Relaxed point defects in LiVO3 (R-3)

Each is one defect in a periodic cell, named by the atoms that it adds and removes. Nearby atoms may have rearranged, and its site needn't be the most stable one. Unless it was free, the lattice is the bulk crystal's, which may come from another functional.

One O vacancy (Li16O47V16, charge +2), loosely relaxed in r2SCAN:
79
Lattice="-4.8894 -8.4687 0 -9.7789 0 0 -4.8894 -2.8229 -9.3323" pbc="T T T"
V -9.769 -8.505 -8.987
V -14.646 -8.444 -8.989
V -7.31 -4.232 -8.995
V -12.183 -4.244 -8.932
O -13.687 -9.718 -8.278
O -16.203 -8.65 -8.254
O -11.323 -8.631 -8.253
O -9.088 -7.043 -8.326
O -6.383 -5.508 -8.274
O -8.879 -4.419 -8.284
O -6.687 -2.803 -8.256
O -8.832 -9.746 -8.233
O -14.017 -7.023 -8.247
O -11.252 -5.521 -8.225
O -13.772 -4.411 -8.243
O -11.54 -2.814 -8.198
Li -9.67 -2.771 -7.507
Li -7.287 -7.074 -7.39
Li -4.874 -2.823 -7.373
Li -12.23 -7.037 -7.328
Li -9.699 -5.835 -6.931
Li -12.238 -9.866 -6.76
Li -17.086 -9.909 -6.717
Li -14.662 -5.612 -6.749
O -10.678 -7.149 -5.764
O -8.026 -5.725 -5.843
O -13.162 -2.978 -5.759
O -8.456 -3.034 -5.759
O -15.251 -9.9 -5.702
O -10.468 -9.891 -5.699
O -13.083 -8.261 -5.741
O -8.208 -8.316 -5.728
O -15.606 -7.193 -5.749
O -12.82 -5.628 -5.719
O -5.886 -4.045 -5.723
V -14.642 -8.419 -5.021
V -9.78 -8.379 -5.005
V -7.435 -4.367 -5.042
V -12.614 -4.214 -4.741
V -5.112 -2.651 -4.356
V -7.327 -7.129 -4.338
V -12.232 -7.033 -4.303
V -9.625 -2.716 -4.324
O -11.288 -3.114 -3.942
O -6.75 -5.62 -3.669
O -11.285 -8.299 -3.606
O -6.403 -8.339 -3.578
O -8.92 -7.261 -3.622
O -13.802 -7.222 -3.597
O -11.616 -5.593 -3.562
O -8.837 -4.118 -3.624
O -4.157 -4.149 -3.628
O -4.262 -1.418 -3.561
O -6.553 -2.878 -3.543
O -9.103 -1.349 -3.488
Li -4.973 -5.685 -2.563
Li -9.785 -5.639 -2.616
Li -2.44 -1.415 -2.586
Li -7.31 -1.331 -2.491
Li -9.763 -8.471 -1.976
Li -7.361 -4.195 -2.002
Li -14.628 -8.467 -1.945
Li -12.179 -4.314 -1.806
O -7.952 -8.495 -1.082
O -10.639 -6.897 -1.066
O -5.744 -6.888 -1.063
O -13.136 -5.823 -1.078
O -8.246 -5.783 -1.099
O -10.379 -4.266 -1.067
O -5.531 -4.267 -1.104
O -3.303 -2.674 -1.128
O -10.697 -1.561 -1.098
O -12.838 -8.513 -1.019
O -8.184 -2.652 -1.045
O -5.803 -1.543 -1.046
V -7.335 -7.049 -0.363
V -4.862 -2.848 -0.393
V -12.193 -7.064 -0.33
V -9.751 -2.806 -0.346

One O vacancy (Li16O47V16, charge +1, atomic moments summing to 1 μB), loosely relaxed in r2SCAN:
79
Lattice="-4.8894 -8.4687 0 -9.7789 0 0 -4.8894 -2.8229 -9.3323" pbc="T T T"
V -9.769 -8.506 -8.986
V -14.649 -8.441 -8.988
V -7.313 -4.235 -8.999
V -12.182 -4.251 -8.935
O -13.692 -9.724 -8.285
O -16.203 -8.646 -8.252
O -11.327 -8.63 -8.261
O -9.092 -7.044 -8.316
O -6.383 -5.508 -8.275
O -8.879 -4.423 -8.283
O -6.689 -2.804 -8.265
O -8.836 -9.75 -8.236
O -14.008 -7.027 -8.246
O -11.253 -5.52 -8.216
O -13.774 -4.41 -8.248
O -11.54 -2.816 -8.206
Li -9.672 -2.763 -7.471
Li -7.291 -7.07 -7.333
Li -12.212 -7.043 -7.266
Li -4.881 -2.825 -7.334
Li -9.69 -5.874 -6.874
Li -17.087 -9.896 -6.687
Li -12.264 -9.873 -6.737
Li -14.66 -5.612 -6.722
O -10.516 -9.867 -5.751
O -15.594 -7.181 -5.769
O -8.021 -5.737 -5.795
O -8.486 -3.051 -5.773
O -13.169 -2.965 -5.759
O -15.265 -9.889 -5.717
O -13.083 -8.268 -5.742
O -8.208 -8.315 -5.74
O -10.687 -7.148 -5.706
O -12.824 -5.619 -5.709
O -5.865 -4.033 -5.735
V -9.763 -8.455 -4.997
V -14.65 -8.411 -5.026
V -7.4 -4.355 -5
V -12.618 -4.2 -4.729
V -5.144 -2.669 -4.401
V -7.339 -7.1 -4.33
V -12.2 -7.034 -4.302
V -9.614 -2.724 -4.336
O -11.283 -3.103 -3.935
O -11.29 -8.304 -3.573
O -6.393 -8.34 -3.597
O -13.793 -7.217 -3.61
O -8.895 -7.23 -3.596
O -6.702 -5.62 -3.65
O -8.853 -4.124 -3.608
O -4.117 -4.123 -3.587
O -6.594 -2.912 -3.57
O -4.267 -1.355 -3.615
O -11.605 -5.59 -3.546
O -9.092 -1.349 -3.505
Li -2.474 -1.4 -2.651
Li -4.953 -5.687 -2.589
Li -9.781 -5.645 -2.634
Li -7.307 -1.342 -2.525
Li -14.644 -8.463 -2.006
Li -9.763 -8.479 -2.031
Li -7.351 -4.203 -2.036
Li -12.18 -4.309 -1.863
O -7.953 -8.496 -1.088
O -10.64 -6.905 -1.065
O -5.743 -6.891 -1.064
O -13.133 -5.819 -1.072
O -8.245 -5.782 -1.098
O -10.386 -4.268 -1.059
O -5.531 -4.27 -1.096
O -3.304 -2.672 -1.125
O -10.694 -1.565 -1.103
O -12.844 -8.513 -1.024
O -8.183 -2.658 -1.043
O -5.806 -1.55 -1.044
V -7.336 -7.051 -0.366
V -4.86 -2.85 -0.387
V -12.194 -7.07 -0.332
V -9.753 -2.805 -0.345

One V vacancy (Li16O48V15, charge -5), loosely relaxed in r2SCAN:
79
Lattice="-4.8894 -8.4687 0 -9.7789 0 0 -4.8894 -2.8229 -9.3323" pbc="T T T"
V -9.756 -8.457 -9.006
V -12.219 -4.262 -9.008
V -7.355 -4.225 -9.007
V -14.666 -8.471 -8.949
O -13.75 -9.761 -8.253
O -8.839 -9.746 -8.293
O -16.242 -8.618 -8.256
O -11.334 -8.609 -8.316
O -14.006 -7.035 -8.255
O -9.117 -7.03 -8.286
O -11.3 -5.527 -8.283
O -6.433 -5.514 -8.314
O -13.796 -4.409 -8.295
O -8.911 -4.384 -8.287
O -11.563 -2.82 -8.317
O -6.693 -2.788 -8.297
Li -12.111 -7.075 -7.089
Li -7.372 -6.958 -7.085
Li -9.842 -2.911 -7.091
Li -4.886 -2.827 -7.009
Li -12.32 -9.967 -6.613
Li -17.134 -9.751 -6.608
Li -14.542 -5.693 -6.61
Li -9.776 -5.649 -6.228
O -10.516 -9.857 -5.961
O -5.761 -4.186 -5.959
O -13.052 -2.901 -5.956
O -15.353 -9.87 -5.832
O -13.114 -8.367 -5.839
O -15.535 -7.181 -5.835
O -8.26 -8.244 -5.703
O -12.786 -5.662 -5.704
O -8.282 -3.031 -5.707
O -10.734 -7.179 -5.622
O -7.975 -5.706 -5.619
O -10.625 -4.055 -5.621
V -14.663 -8.473 -5.087
V -9.811 -8.788 -4.9
V -7.042 -4.109 -4.902
V -12.479 -4.048 -4.897
V -12.092 -6.973 -4.338
V -7.469 -6.99 -4.335
V -9.77 -2.977 -4.342
O -6.419 -8.29 -3.666
O -13.743 -7.241 -3.671
O -9.172 -1.416 -3.67
O -11.313 -8.421 -3.618
O -6.604 -5.594 -3.615
O -3.799 -4.199 -3.615
O -6.624 -3.083 -3.617
O -11.412 -2.93 -3.617
O -4.245 -1.196 -3.617
O -8.861 -7.093 -3.399
O -11.485 -5.716 -3.402
O -8.982 -4.13 -3.404
Li -4.813 -5.618 -2.887
Li -7.345 -1.492 -2.891
Li -2.506 -1.367 -2.89
Li -9.776 -5.645 -2.531
Li -14.669 -8.472 -2.288
Li -9.795 -8.488 -2.171
Li -12.231 -4.211 -2.168
Li -7.308 -4.239 -2.172
O -12.883 -8.492 -1.098
O -7.983 -8.488 -1.071
O -5.759 -6.916 -1.098
O -13.137 -5.782 -1.073
O -5.527 -4.264 -1.081
O -8.213 -2.673 -1.069
O -3.323 -2.658 -1.081
O -5.819 -1.555 -1.085
O -10.691 -1.538 -1.102
O -10.642 -6.917 -1.036
O -8.247 -5.763 -1.038
O -10.443 -4.264 -1.035
V -12.232 -7.08 -0.358
V -7.309 -7.058 -0.358
V -9.79 -2.805 -0.358
V -4.889 -2.826 -0.37

One V vacancy (Li16O48V15, charge -4, atomic moments summing to 0.8 μB), loosely relaxed in r2SCAN:
79
Lattice="-4.8894 -8.4687 0 -9.7789 0 0 -4.8894 -2.8229 -9.3323" pbc="T T T"
V -14.663 -8.467 -8.952
V -9.753 -8.458 -8.992
V -12.22 -4.26 -9.004
V -7.354 -4.22 -9.007
O -13.748 -9.756 -8.251
O -8.84 -9.744 -8.27
O -16.237 -8.614 -8.252
O -11.334 -8.615 -8.305
O -14.009 -7.027 -8.257
O -9.122 -7.023 -8.276
O -11.308 -5.529 -8.276
O -6.431 -5.513 -8.321
O -13.8 -4.399 -8.3
O -8.909 -4.381 -8.287
O -11.567 -2.816 -8.304
O -6.692 -2.785 -8.291
Li -12.134 -7.093 -7.132
Li -7.377 -6.96 -7.115
Li -9.812 -2.874 -7.131
Li -4.911 -2.809 -7.082
Li -14.584 -5.684 -6.676
Li -12.316 -9.949 -6.611
Li -17.113 -9.715 -6.627
Li -9.758 -5.675 -6.293
O -5.756 -4.173 -5.962
O -10.504 -9.849 -5.925
O -15.545 -7.18 -5.864
O -13.057 -2.902 -5.932
O -15.329 -9.872 -5.804
O -13.096 -8.337 -5.795
O -12.835 -5.612 -5.752
O -8.274 -8.249 -5.7
O -10.63 -4.065 -5.679
O -8.28 -3.024 -5.691
O -10.776 -7.165 -5.626
O -7.971 -5.714 -5.625
V -14.685 -8.434 -5.081
V -12.345 -4.084 -5.037
V -9.786 -8.789 -4.871
V -7.036 -4.113 -4.905
V -12.102 -7.041 -4.35
V -7.487 -6.984 -4.332
V -9.734 -2.927 -4.32
O -6.424 -8.289 -3.679
O -13.774 -7.245 -3.687
O -11.399 -2.936 -3.661
O -11.305 -8.408 -3.568
O -6.615 -5.606 -3.615
O -3.764 -4.303 -3.556
O -6.578 -3.112 -3.603
O -9.145 -1.413 -3.635
O -4.232 -1.235 -3.602
O -11.597 -5.672 -3.455
O -8.897 -7.103 -3.417
O -8.997 -4.126 -3.408
Li -2.486 -1.37 -2.855
Li -4.877 -5.691 -2.797
Li -7.303 -1.522 -2.825
Li -9.827 -5.647 -2.554
Li -14.675 -8.473 -2.254
Li -7.309 -4.257 -2.166
Li -9.775 -8.496 -2.13
Li -12.189 -4.182 -2.118
O -12.888 -8.484 -1.083
O -7.977 -8.489 -1.072
O -5.755 -6.911 -1.095
O -13.138 -5.775 -1.056
O -5.52 -4.268 -1.075
O -8.21 -2.668 -1.071
O -3.328 -2.654 -1.086
O -5.826 -1.557 -1.083
O -10.69 -1.536 -1.112
O -10.647 -6.909 -1.039
O -8.247 -5.767 -1.042
O -10.434 -4.266 -1.044
V -7.309 -7.052 -0.357
V -9.79 -2.8 -0.366
V -4.891 -2.826 -0.365
V -12.23 -7.075 -0.348

One interstitial O atom (Li16O49V16, charge -2), loosely relaxed in r2SCAN:
81
Lattice="-4.8894 -8.4687 0 -9.7789 0 0 -4.8894 -2.8229 -9.3323" pbc="T T T"
V -14.669 -8.501 -9
V -12.15 -4.193 -8.983
V -9.898 -8.443 -8.862
V -7.383 -4.364 -8.95
O -8.81 -9.773 -8.295
O -16.253 -8.619 -8.275
O -14.012 -7.049 -8.29
O -9.118 -7.032 -8.271
O -11.289 -5.541 -8.341
O -13.776 -4.417 -8.318
O -8.931 -4.429 -8.254
O -6.729 -2.855 -8.278
O -13.77 -9.776 -8.236
O -6.407 -5.556 -8.194
O -11.574 -2.812 -8.173
O -11.345 -8.745 -8.016
Li -12.246 -7.067 -7.341
Li -7.337 -7.088 -7.29
Li -9.772 -2.859 -7.315
Li -4.877 -2.824 -7.329
Li -17.12 -9.899 -6.755
Li -9.771 -5.654 -6.781
Li -12.206 -9.898 -6.674
Li -14.693 -5.647 -6.749
O -12.84 -5.703 -5.904
O -8.291 -2.984 -5.906
O -8.18 -8.327 -5.792
O -13.171 -2.946 -5.761
O -15.331 -9.894 -5.739
O -10.387 -9.945 -5.703
O -13.092 -8.319 -5.739
O -15.584 -7.172 -5.719
O -10.673 -7.236 -5.729
O -7.959 -5.681 -5.7
O -5.73 -4.09 -5.674
O -10.648 -4.043 -5.731
V -12.295 -4.288 -5.124
V -7.366 -4.14 -5.068
V -14.66 -8.468 -5.004
V -9.698 -8.513 -5.03
V -12.165 -7.113 -4.339
V -7.292 -6.977 -4.298
V -9.865 -2.828 -4.342
V -4.914 -2.855 -4.18
O -3.8 -4.259 -3.762
O -6.688 -2.813 -3.844
O -11.518 -5.655 -3.692
O -8.876 -4.09 -3.659
O -11.283 -8.349 -3.554
O -6.39 -8.305 -3.596
O -13.759 -7.212 -3.626
O -8.871 -7.211 -3.613
O -9.153 -1.374 -3.642
O -4.18 -1.347 -3.639
O -6.664 -5.591 -3.522
O -11.349 -2.95 -3.549
Li -9.766 -5.639 -2.62
Li -4.848 -5.58 -2.576
Li -7.382 -1.404 -2.623
Li -2.449 -1.384 -2.576
O -5.109 -3.246 -2.327
Li -12.191 -4.19 -2.077
Li -14.676 -8.475 -2.028
Li -9.825 -8.413 -2.017
Li -7.311 -4.297 -2.025
O -8.184 -2.677 -1.156
O -12.873 -8.463 -1.066
O -8.019 -8.542 -1.109
O -13.172 -5.742 -1.146
O -10.397 -4.265 -1.085
O -10.665 -1.564 -1.062
O -5.789 -7.008 -0.972
O -10.681 -6.869 -1.042
O -8.27 -5.852 -1.028
O -3.201 -2.667 -1.021
O -5.832 -1.376 -0.998
O -5.834 -4.555 -0.752
V -4.961 -2.898 -0.633
V -12.314 -6.98 -0.358
V -9.705 -2.821 -0.379
V -7.364 -7.187 -0.31

One interstitial O atom (Li16O49V16, charge -1, atomic moments summing to 0.9 μB), loosely relaxed in r2SCAN:
81
Lattice="-4.8894 -8.4687 0 -9.7789 0 0 -4.8894 -2.8229 -9.3323" pbc="T T T"
V -14.69 -8.505 -8.996
V -7.362 -4.334 -9
V -12.216 -4.219 -8.969
V -9.85 -8.487 -8.836
O -13.769 -9.783 -8.261
O -8.821 -9.798 -8.255
O -16.252 -8.641 -8.259
O -14.036 -7.051 -8.289
O -11.325 -5.526 -8.271
O -8.968 -4.471 -8.342
O -13.819 -4.421 -8.293
O -6.744 -2.894 -8.264
O -9.127 -7.069 -8.188
O -6.444 -5.572 -8.245
O -11.588 -2.821 -8.213
O -11.362 -8.737 -8.075
Li -12.244 -7.069 -7.298
Li -7.343 -7.092 -7.27
Li -9.781 -2.877 -7.317
Li -4.877 -2.851 -7.272
Li -17.105 -9.9 -6.711
Li -9.775 -5.651 -6.722
Li -14.68 -5.65 -6.709
Li -12.198 -9.87 -6.646
O -8.266 -2.982 -5.902
O -8.154 -8.307 -5.755
O -12.829 -5.695 -5.847
O -13.139 -2.951 -5.759
O -15.309 -9.886 -5.748
O -10.356 -9.913 -5.74
O -13.074 -8.305 -5.739
O -15.565 -7.17 -5.714
O -10.661 -7.218 -5.74
O -7.956 -5.672 -5.739
O -5.714 -4.089 -5.659
O -10.621 -4.029 -5.723
V -12.26 -4.274 -5.083
V -7.364 -4.172 -5.076
V -14.638 -8.469 -5.006
V -9.704 -8.485 -5.026
V -12.156 -7.087 -4.328
V -7.285 -7.003 -4.307
V -9.827 -2.817 -4.345
V -4.865 -2.826 -4.24
O -6.699 -2.65 -3.915
O -11.476 -5.648 -3.669
O -3.712 -4.186 -3.686
O -8.827 -4.071 -3.653
O -11.249 -8.335 -3.568
O -6.366 -8.293 -3.576
O -13.733 -7.188 -3.607
O -8.859 -7.205 -3.607
O -6.679 -5.575 -3.571
O -4.159 -1.354 -3.637
O -9.14 -1.349 -3.642
O -11.299 -2.936 -3.537
Li -9.738 -5.641 -2.651
Li -4.832 -5.533 -2.659
O -5.44 -3.36 -2.605
Li -7.388 -1.358 -2.627
Li -2.42 -1.368 -2.636
Li -12.2 -4.245 -2.089
Li -14.686 -8.461 -2.032
Li -9.812 -8.464 -2.035
Li -7.288 -4.28 -2.028
O -12.893 -8.492 -1.063
O -8.005 -8.541 -1.105
O -13.182 -5.775 -1.086
O -8.258 -5.832 -1.052
O -10.413 -4.297 -1.089
O -3.354 -2.758 -1.084
O -8.226 -2.681 -1.12
O -10.739 -1.596 -1.069
O -5.788 -6.971 -0.96
O -10.684 -6.897 -1.049
O -5.865 -1.482 -1.023
O -5.718 -4.45 -0.748
V -9.755 -2.856 -0.369
V -4.968 -2.872 -0.446
V -7.374 -7.144 -0.321
V -12.289 -7.029 -0.348

One interstitial O atom (Li16O49V16, charge -3, atomic moments summing to 1 μB), loosely relaxed in r2SCAN:
81
Lattice="-4.8894 -8.4687 0 -9.7789 0 0 -4.8894 -2.8229 -9.3323" pbc="T T T"
V -14.677 -8.5 -8.995
V -7.385 -4.378 -8.951
V -12.127 -4.198 -8.973
V -9.903 -8.432 -8.862
O -8.819 -9.774 -8.303
O -16.26 -8.609 -8.271
O -14.001 -7.058 -8.284
O -11.29 -5.543 -8.319
O -13.78 -4.425 -8.329
O -8.934 -4.434 -8.257
O -6.736 -2.848 -8.286
O -13.786 -9.789 -8.241
O -9.122 -7.058 -8.226
O -6.397 -5.548 -8.181
O -11.579 -2.809 -8.161
O -11.358 -8.735 -8.029
Li -12.233 -7.069 -7.302
Li -7.336 -7.073 -7.259
Li -9.777 -2.864 -7.288
Li -4.88 -2.841 -7.334
Li -17.123 -9.897 -6.751
Li -14.674 -5.65 -6.75
Li -12.213 -9.902 -6.673
Li -9.755 -5.667 -6.737
O -12.835 -5.706 -5.899
O -8.305 -2.99 -5.893
O -8.172 -8.327 -5.797
O -13.159 -2.95 -5.775
O -15.339 -9.888 -5.749
O -10.383 -9.945 -5.738
O -13.087 -8.336 -5.732
O -15.564 -7.161 -5.736
O -10.679 -7.246 -5.7
O -7.953 -5.705 -5.687
O -10.644 -4.055 -5.728
O -5.737 -4.106 -5.728
V -12.3 -4.285 -5.112
V -7.328 -4.116 -5.054
V -9.676 -8.552 -5.023
V -14.67 -8.465 -5.009
V -12.148 -7.122 -4.333
V -7.311 -6.938 -4.307
V -9.862 -2.843 -4.339
V -4.906 -2.87 -4.212
O -6.707 -2.817 -3.852
O -3.797 -4.282 -3.761
O -11.508 -5.665 -3.671
O -6.388 -8.284 -3.618
O -13.757 -7.213 -3.632
O -8.859 -7.182 -3.592
O -8.909 -4.1 -3.635
O -11.369 -2.945 -3.565
O -9.162 -1.382 -3.637
O -4.185 -1.283 -3.642
O -11.293 -8.361 -3.535
O -6.654 -5.557 -3.523
Li -9.784 -5.646 -2.609
Li -4.834 -5.58 -2.607
Li -7.378 -1.415 -2.626
Li -2.469 -1.371 -2.609
O -5.059 -3.136 -2.332
Li -14.684 -8.472 -2.063
Li -12.178 -4.19 -2.091
Li -9.833 -8.443 -2.049
Li -7.332 -4.321 -2.016
O -13.172 -5.731 -1.15
O -8.177 -2.694 -1.16
O -8.029 -8.552 -1.116
O -12.904 -8.447 -1.067
O -10.398 -4.266 -1.068
O -10.652 -1.561 -1.068
O -5.803 -7.015 -0.986
O -10.69 -6.875 -1.039
O -8.273 -5.854 -1.023
O -3.158 -2.69 -0.992
O -5.884 -1.351 -0.991
O -5.806 -4.549 -0.781
V -4.952 -2.884 -0.667
V -12.328 -6.98 -0.362
V -9.695 -2.811 -0.375
V -7.368 -7.2 -0.315

One interstitial V atom (Li16O48V17, charge +5), loosely relaxed in r2SCAN:
81
Lattice="-4.8894 -8.4687 0 -9.7789 0 0 -4.8894 -2.8229 -9.3323" pbc="T T T"
Li -12.202 -7.065 -9.227
V -7.427 -4.215 -9.072
V -9.72 -8.52 -9.021
V -14.736 -8.45 -9.004
V -12.133 -4.14 -9.016
O -13.704 -9.72 -8.457
O -13.754 -4.434 -8.469
O -11.346 -8.589 -8.365
O -9.142 -7.011 -8.412
O -11.283 -5.559 -8.368
O -6.394 -5.492 -8.377
O -6.687 -2.757 -8.398
O -13.941 -7.035 -8.347
O -8.89 -4.361 -8.272
O -8.824 -9.738 -8.245
O -16.228 -8.635 -8.218
O -11.572 -2.78 -8.196
Li -4.882 -2.858 -7.359
Li -7.361 -7.029 -7.324
Li -9.743 -2.784 -7.317
Li -12.221 -7.076 -7.032
Li -14.59 -5.65 -6.76
Li -12.244 -9.886 -6.722
Li -9.799 -5.684 -6.74
Li -17.128 -9.874 -6.647
O -15.552 -7.172 -5.86
O -10.46 -9.907 -5.807
O -13.086 -8.313 -5.753
O -7.98 -5.723 -5.807
O -10.664 -4.107 -5.831
O -5.741 -4.068 -5.841
O -15.296 -9.909 -5.703
O -8.237 -8.292 -5.7
O -10.731 -7.191 -5.729
O -12.863 -5.697 -5.743
O -13.175 -2.98 -5.693
O -8.281 -2.987 -5.695
V -14.66 -8.334 -5.053
V -7.278 -4.301 -5.146
V -9.86 -8.529 -5.039
V -12.142 -4.283 -5.048
V -7.455 -7.121 -4.361
V -4.785 -2.891 -4.374
V -9.817 -2.64 -4.427
V -12.21 -7.057 -4.335
O -6.411 -8.295 -3.658
O -6.727 -5.56 -3.659
O -11.315 -3.008 -3.65
O -11.257 -8.313 -3.604
O -13.811 -7.272 -3.639
O -11.635 -5.591 -3.61
O -6.533 -3.103 -3.563
O -4.302 -1.43 -3.624
O -8.892 -7.219 -3.509
O -8.863 -4.171 -3.513
O -4.008 -4.103 -3.527
O -9.104 -1.438 -3.52
Li -9.941 -5.712 -2.655
Li -4.881 -5.725 -2.71
Li -2.435 -1.405 -2.72
Li -7.261 -1.323 -2.692
V -7.538 -4.185 -2.384
Li -14.604 -8.47 -2.093
Li -9.785 -8.452 -2.051
Li -12.241 -4.219 -2.077
O -8.023 -5.591 -1.278
O -8.119 -2.942 -1.274
O -7.93 -8.49 -1.169
O -5.701 -4.206 -1.235
O -10.644 -1.585 -1.226
O -12.798 -8.512 -1.077
O -5.701 -6.898 -1.121
O -10.64 -6.843 -1.079
O -13.161 -5.796 -1.096
O -10.438 -4.286 -1.079
O -3.348 -2.614 -1.112
O -5.83 -1.501 -1.079
V -7.24 -7.12 -0.4
V -12.21 -7.038 -0.364
V -4.932 -2.85 -0.436
V -9.919 -2.807 -0.342

One interstitial V atom (Li16O48V17, charge +4, atomic moments summing to 0.9 μB), loosely relaxed in r2SCAN:
81
Lattice="-4.8894 -8.4687 0 -9.7789 0 0 -4.8894 -2.8229 -9.3323" pbc="T T T"
Li -12.227 -7.054 -9.214
V -7.363 -4.216 -9.066
V -9.736 -8.552 -9.014
V -14.749 -8.458 -8.989
V -12.185 -4.199 -9.027
O -13.735 -9.743 -8.42
O -11.375 -8.605 -8.353
O -9.166 -7.034 -8.423
O -6.387 -5.513 -8.388
O -13.796 -4.423 -8.429
O -13.962 -7.053 -8.323
O -11.323 -5.562 -8.341
O -8.903 -4.419 -8.34
O -11.594 -2.799 -8.25
O -6.701 -2.795 -8.34
O -8.838 -9.755 -8.222
O -16.245 -8.637 -8.215
Li -7.354 -7.009 -7.358
Li -4.884 -2.873 -7.362
Li -9.756 -2.821 -7.354
Li -12.215 -7.082 -7.017
Li -9.783 -5.663 -6.752
Li -14.606 -5.649 -6.795
Li -17.118 -9.868 -6.656
Li -12.245 -9.885 -6.743
O -15.543 -7.171 -5.852
O -10.442 -9.889 -5.817
O -7.961 -5.703 -5.777
O -10.652 -4.1 -5.822
O -5.723 -4.053 -5.849
O -15.285 -9.906 -5.706
O -13.074 -8.304 -5.735
O -8.223 -8.273 -5.7
O -10.717 -7.18 -5.729
O -12.861 -5.69 -5.746
O -13.153 -2.971 -5.706
O -8.268 -2.967 -5.737
V -14.664 -8.351 -5.05
V -12.147 -4.274 -5.054
V -7.265 -4.25 -5.144
V -9.847 -8.517 -5.04
V -7.444 -7.097 -4.364
V -4.793 -2.872 -4.368
V -9.793 -2.666 -4.402
V -12.211 -7.056 -4.329
O -6.405 -8.281 -3.654
O -11.248 -8.31 -3.604
O -13.8 -7.259 -3.627
O -11.621 -5.587 -3.613
O -6.688 -5.548 -3.649
O -11.301 -2.995 -3.647
O -6.495 -3.037 -3.631
O -4.27 -1.405 -3.638
O -8.88 -7.193 -3.509
O -8.814 -4.11 -3.525
O -3.987 -4.096 -3.549
O -9.111 -1.413 -3.531
Li -9.915 -5.676 -2.662
Li -4.861 -5.712 -2.699
Li -2.432 -1.393 -2.71
Li -7.264 -1.332 -2.685
V -7.439 -4.236 -2.382
Li -14.63 -8.472 -2.083
Li -12.239 -4.258 -2.071
Li -9.771 -8.451 -2.044
O -8.072 -5.645 -1.227
O -5.766 -4.202 -1.234
O -8.152 -2.872 -1.176
O -3.37 -2.668 -1.171
O -10.699 -1.585 -1.207
O -12.832 -8.52 -1.101
O -7.938 -8.496 -1.143
O -10.658 -6.865 -1.08
O -5.714 -6.916 -1.081
O -13.182 -5.813 -1.077
O -10.439 -4.305 -1.086
O -5.821 -1.506 -1.089
V -12.22 -7.079 -0.366
V -7.296 -7.075 -0.406
V -9.852 -2.82 -0.413
V -4.902 -2.824 -0.444

O in place of one Li atom (Li15O49V16, charge +1), loosely relaxed in r2SCAN:
80
Lattice="-4.8894 -8.4687 0 -9.7789 0 0 -4.8894 -2.8229 -9.3323" pbc="T T T"
V -14.673 -8.506 -8.999
V -9.806 -8.429 -9.045
V -11.973 -4.211 -9.016
V -7.266 -4.129 -8.998
O -8.762 -9.574 -8.35
O -16.244 -8.599 -8.297
O -11.334 -8.609 -8.26
O -14.075 -7.009 -8.313
O -9.111 -6.955 -8.338
O -6.342 -5.483 -8.286
O -8.85 -4.393 -8.33
O -13.737 -9.717 -8.233
O -11.251 -5.506 -8.201
O -11.494 -2.783 -8.236
O -6.729 -2.737 -8.227
O -13.631 -4.304 -7.968
Li -12.29 -7.081 -7.319
Li -7.341 -7.048 -7.332
Li -9.708 -2.851 -7.265
O -13.999 -3.203 -7.186
Li -17.125 -9.892 -6.783
Li -12.138 -9.945 -6.685
Li -9.802 -5.733 -6.705
Li -14.782 -5.604 -6.703
O -12.908 -5.684 -5.869
O -13.191 -3.012 -5.909
O -15.316 -9.913 -5.753
O -8.227 -8.344 -5.792
O -15.625 -7.201 -5.758
O -10.669 -4.145 -5.758
O -10.471 -9.961 -5.651
O -13.098 -8.317 -5.701
O -10.734 -7.267 -5.691
O -8.023 -5.715 -5.725
O -8.305 -2.971 -5.719
O -5.85 -4.14 -5.595
V -14.723 -8.47 -5.017
V -9.737 -8.534 -5.01
V -12.187 -4.436 -5.016
V -7.43 -4.273 -4.968
V -12.239 -7.218 -4.315
V -7.36 -7.064 -4.32
V -9.81 -2.808 -4.318
V -4.999 -2.845 -4.303
O -11.612 -5.651 -3.679
O -3.966 -4.111 -3.688
O -11.41 -2.963 -3.688
O -6.411 -8.351 -3.627
O -8.926 -7.279 -3.602
O -13.82 -7.244 -3.609
O -8.903 -4.102 -3.576
O -9.172 -1.398 -3.568
O -4.253 -1.41 -3.616
O -11.345 -8.379 -3.485
O -6.758 -5.658 -3.55
O -6.496 -3.001 -3.482
Li -9.805 -5.682 -2.66
Li -4.895 -5.635 -2.685
Li -2.45 -1.423 -2.681
Li -7.406 -1.428 -2.575
Li -12.249 -4.22 -2.164
Li -14.665 -8.46 -2.009
Li -9.772 -8.463 -2.029
Li -7.364 -4.191 -1.977
O -13.141 -5.747 -1.216
O -10.443 -4.224 -1.205
O -3.295 -2.664 -1.189
O -7.95 -8.466 -1.067
O -5.757 -6.854 -1.076
O -10.628 -6.843 -1.072
O -8.258 -5.761 -1.074
O -5.515 -4.241 -1.103
O -12.86 -8.447 -1.04
O -10.724 -1.502 -1.048
O -5.79 -1.524 -1.04
O -8.243 -2.579 -0.859
V -12.26 -6.969 -0.406
V -4.758 -2.858 -0.377
V -7.324 -7.014 -0.347
V -9.885 -2.884 -0.35
